Relaxed point defects in NiO2 (P-3m1)

Each is one defect in a periodic cell, named by the atoms that it adds and removes. Nearby atoms may have rearranged, and its site needn't be the most stable one. Unless it was free, the lattice is the bulk crystal's, which may come from another functional.

Rh in place of one Ni atom (Ni23O48Rh, charge -1), loosely relaxed in r2SCAN+rVV10:
72
Lattice="-8.3156 -4.801 0 0 -9.6021 0 -5.5438 0 8.6697" pbc="T T T"
Ni -6.913 -11.968 0.001
Ni -2.816 -9.599 0
Ni -4.162 -7.203 0
Ni -1.406 -7.168 0.002
Ni -0.002 -4.799 0
O -8.318 -12.684 0.978
O -6.93 -10.377 0.956
O -4.182 -10.411 0.954
O -8.318 -8.017 0.955
O -5.531 -8.012 0.957
O -2.789 -7.994 0.96
O -6.832 -5.658 0.969
O -4.141 -5.607 0.954
O -1.392 -5.575 0.956
O -5.531 -3.195 0.958
O -2.792 -3.209 0.956
O -1.49 -0.86 0.967
O -9.701 -13.604 3.382
O -8.311 -11.198 3.388
O -5.543 -11.202 3.392
O -9.7 -8.802 3.387
O -6.928 -8.803 3.39
O -4.158 -8.803 3.391
O -8.314 -6.401 3.382
O -5.539 -6.406 3.39
O -2.772 -6.402 3.387
O -6.928 -4 3.384
O -4.157 -4.001 3.39
O -2.777 -1.601 3.389
Ni -9.7 -12.002 4.33
Ni -8.315 -9.601 4.337
Ni -5.544 -9.602 4.338
Ni -9.703 -7.2 4.331
Ni -6.93 -7.201 4.334
Ni -4.157 -7.202 4.337
Ni -8.316 -4.801 4.33
Ni -5.544 -4.802 4.333
Ni -2.772 -4.801 4.334
Ni -6.93 -2.4 4.334
Ni -4.159 -2.401 4.339
Ni -2.772 0 4.335
O -11.083 -12.801 5.279
O -9.702 -10.402 5.279
O -6.931 -10.403 5.285
O -11.087 -8.001 5.281
O -8.321 -7.996 5.278
O -5.546 -8.001 5.285
O -9.701 -5.6 5.278
O -6.932 -5.6 5.278
O -4.159 -5.601 5.282
O -8.317 -3.201 5.277
O -5.548 -3.204 5.28
O -4.159 -0.799 5.287
O -12.374 -13.544 7.695
O -11.073 -11.189 7.715
O -8.331 -11.206 7.709
O -12.473 -8.826 7.709
O -9.721 -8.794 7.71
O -7.034 -8.743 7.696
O -11.074 -6.407 7.707
O -8.333 -6.389 7.718
O -5.544 -6.382 7.713
O -9.683 -3.993 7.709
O -6.932 -4.027 7.707
O -5.543 -1.716 7.695
Ni -9.703 -12.004 8.666
Ni -11.09 -9.598 8.669
Rh -5.547 -9.597 8.668
Ni -12.453 -7.237 8.666
Ni -11.05 -4.801 8.666
Ni -8.317 -4.796 8.668
Ni -6.952 -2.439 8.663

Rh in place of one Ni atom (Ni23O48Rh, atomic moments summing to 1 μB), loosely relaxed in r2SCAN+rVV10:
72
Lattice="-8.3156 -4.801 0 0 -9.6021 0 -5.5438 0 8.6697" pbc="T T T"
Ni -6.913 -11.97 0
Ni -1.406 -7.169 0
O -8.318 -12.697 0.973
O -6.93 -10.383 0.953
O -4.176 -10.406 0.953
O -8.319 -8.014 0.951
O -5.536 -8.01 0.953
O -2.787 -7.994 0.953
O -6.844 -5.65 0.969
O -4.146 -5.605 0.952
O -1.392 -5.583 0.953
O -5.534 -3.193 0.952
O -2.786 -3.21 0.952
O -1.478 -0.852 0.97
O -9.701 -13.604 3.385
O -8.313 -11.199 3.389
O -5.543 -11.203 3.389
O -9.701 -8.802 3.388
O -6.929 -8.802 3.389
O -4.157 -8.803 3.389
O -8.315 -6.401 3.385
O -5.541 -6.405 3.389
O -2.772 -6.402 3.388
O -6.93 -4.001 3.385
O -4.157 -4.001 3.389
O -2.775 -1.601 3.39
Ni -9.701 -12.002 4.332
Ni -8.316 -9.601 4.336
Ni -5.544 -9.602 4.335
Ni -9.703 -7.2 4.333
Ni -6.93 -7.201 4.334
Ni -4.157 -7.202 4.336
Ni -8.316 -4.801 4.334
Ni -5.544 -4.802 4.333
Ni -2.772 -4.801 4.335
Ni -6.93 -2.4 4.334
Ni -4.159 -2.401 4.337
Ni -2.772 0 4.334
O -11.085 -12.801 5.278
O -9.703 -10.402 5.28
O -6.93 -10.401 5.284
O -11.088 -8.001 5.281
O -8.319 -7.998 5.279
O -5.546 -8.001 5.283
O -9.703 -5.6 5.28
O -6.931 -5.6 5.28
O -4.159 -5.6 5.281
O -8.317 -3.2 5.279
O -5.547 -3.203 5.28
O -4.16 -0.798 5.284
O -12.383 -13.55 7.694
O -11.077 -11.192 7.716
O -8.33 -11.208 7.714
O -12.472 -8.819 7.713
O -9.717 -8.797 7.714
O -7.02 -8.752 7.696
O -11.076 -6.407 7.715
O -8.328 -6.391 7.716
O -5.545 -6.387 7.716
O -9.687 -3.996 7.713
O -6.933 -4.019 7.712
O -5.546 -1.704 7.695
Ni -9.703 -12.003 8.668
Ni -11.089 -9.6 8.669
Ni -8.355 -9.601 8.669
Rh -5.545 -9.598 8.667
Ni -12.457 -7.234 8.666
Ni -9.704 -7.202 8.669
Ni -11.052 -4.799 8.669
Ni -8.317 -4.8 8.668
Ni -5.546 -4.8 8.668
Ni -6.951 -2.433 8.666

Rh in place of one Ni atom (Ni51O104Rh, charge +1), loosely relaxed in r2SCAN+rVV10:
156
Lattice="9.7016 7.2015 0 11.0875 -4.801 -4.3349 0 9.6021 -8.6697" pbc="T T T"
Rh 11.093 4.804 -13.002
O 13.882 6.416 -12.058
O 11.09 6.51 -12.051
O 15.246 8.81 -12.055
O 16.607 11.205 -12.053
O 19.317 11.158 -12.045
O 11.091 3.197 -9.626
O 13.863 3.198 -9.622
O 6.939 5.595 -9.618
O 9.707 5.596 -9.625
O 12.478 5.597 -9.627
O 15.249 5.6 -9.622
O 5.562 7.995 -9.615
O 8.326 7.994 -9.62
O 11.095 7.996 -9.622
O 13.867 7.997 -9.621
O 16.636 7.999 -9.617
O 19.406 7.999 -9.618
O 6.946 10.394 -9.619
O 9.713 10.389 -9.62
O 12.484 10.39 -9.617
O 15.254 10.395 -9.616
O 18.021 10.397 -9.619
O 8.322 12.777 -9.617
O 11.104 12.773 -9.616
O 13.874 12.791 -9.614
O 12.501 15.191 -9.608
Ni 9.705 2.398 -8.675
Ni 12.477 2.399 -8.675
Ni 5.558 4.791 -8.667
Ni 8.324 4.794 -8.674
Ni 11.093 4.796 -8.679
Ni 13.865 4.797 -8.678
Ni 16.633 4.801 -8.67
Ni 4.186 7.187 -8.663
Ni 6.945 7.193 -8.668
Ni 9.711 7.195 -8.675
Ni 12.48 7.197 -8.677
Ni 15.251 7.197 -8.672
Ni 18.021 7.201 -8.669
Ni 2.832 9.601 -8.665
Ni 5.569 9.596 -8.669
Ni 8.329 9.592 -8.671
Ni 11.098 9.592 -8.67
Ni 13.87 9.594 -8.669
Ni 16.639 9.597 -8.668
Ni 4.178 12.012 -8.669
Ni 6.936 11.989 -8.669
Ni 9.713 11.978 -8.669
Ni 12.492 11.983 -8.666
Ni 8.297 14.361 -8.667
Ni 11.124 14.354 -8.663
O 8.324 1.599 -7.723
O 11.091 1.603 -7.726
O 13.859 1.603 -7.723
O 6.942 3.996 -7.721
O 9.71 3.999 -7.728
O 12.477 4.001 -7.73
O 15.246 4.003 -7.723
O 2.803 6.379 -7.713
O 5.563 6.391 -7.717
O 8.329 6.394 -7.725
O 11.095 6.394 -7.73
O 13.863 6.397 -7.73
O 16.634 6.401 -7.723
O 19.406 6.404 -7.719
O 1.479 8.754 -7.708
O 4.194 8.791 -7.716
O 6.947 8.793 -7.721
O 9.712 8.792 -7.723
O 12.482 8.792 -7.724
O 15.253 8.795 -7.723
O 5.555 11.198 -7.72
O 8.323 11.19 -7.72
O 11.101 11.188 -7.719
O 13.875 11.191 -7.719
O 6.916 13.587 -7.717
O 9.708 13.58 -7.721
O 11.09 -1.57 -5.281
O 13.885 -1.576 -5.284
O 6.921 0.817 -5.285
O 9.697 0.82 -5.286
O 12.476 0.82 -5.283
O 15.246 0.813 -5.282
O 5.54 3.21 -5.281
O 8.312 3.214 -5.28
O 11.085 3.217 -5.281
O 13.852 3.216 -5.282
O 16.607 3.22 -5.285
O 19.321 3.255 -5.293
O 1.386 5.6 -5.284
O 4.158 5.604 -5.281
O 6.93 5.608 -5.275
O 9.699 5.611 -5.276
O 12.467 5.613 -5.279
O 15.234 5.617 -5.285
O 17.996 5.63 -5.288
O 5.546 8.001 -5.28
O 8.316 8.004 -5.274
O 11.083 8.007 -5.276
O 13.853 8.011 -5.282
O 6.933 10.401 -5.28
O 9.701 10.402 -5.278
O 12.469 10.405 -5.281
Ni 9.675 -2.347 -4.338
Ni 12.503 -2.349 -4.335
Ni 5.537 0.015 -4.336
Ni 8.305 0.026 -4.338
Ni 11.086 0.033 -4.335
Ni 13.864 0.023 -4.334
Ni 16.623 0 -4.332
Ni 4.155 2.409 -4.335
Ni 6.924 2.413 -4.335
Ni 9.698 2.417 -4.334
Ni 12.469 2.418 -4.333
Ni 15.231 2.415 -4.334
Ni 17.969 2.41 -4.335
Ni 0.001 4.802 -4.334
Ni 2.771 4.804 -4.334
Ni 5.541 4.808 -4.332
Ni 8.314 4.81 -4.328
Ni 11.084 4.813 -4.329
Ni 13.853 4.816 -4.334
Ni 16.612 4.824 -4.339
Ni 4.159 7.203 -4.334
Ni 6.927 7.207 -4.327
Ni 9.701 7.209 -4.325
Ni 12.471 7.213 -4.33
Ni 8.315 9.605 -4.328
Ni 11.087 9.608 -4.328
O 8.297 -3.179 -3.392
O 6.923 -0.781 -3.389
O 9.695 -0.763 -3.39
O 12.477 -0.765 -3.387
O 2.772 1.609 -3.384
O 5.541 1.612 -3.388
O 8.312 1.618 -3.388
O 11.084 1.621 -3.384
O 13.853 1.617 -3.384
O 1.386 4.006 -3.384
O 4.156 4.007 -3.386
O 6.928 4.01 -3.384
O 9.7 4.012 -3.384
O 12.47 4.016 -3.384
O 15.236 4.015 -3.386
O 5.543 6.405 -3.382
O 8.315 6.409 -3.378
O 11.087 6.411 -3.378
O 13.856 6.414 -3.385
O 6.929 8.807 -3.383
O 9.701 8.808 -3.378
O 1.483 0.853 -0.955
O 4.192 0.806 -0.947
O 5.555 3.201 -0.947
O 9.711 5.502 -0.95
O 6.919 5.597 -0.943
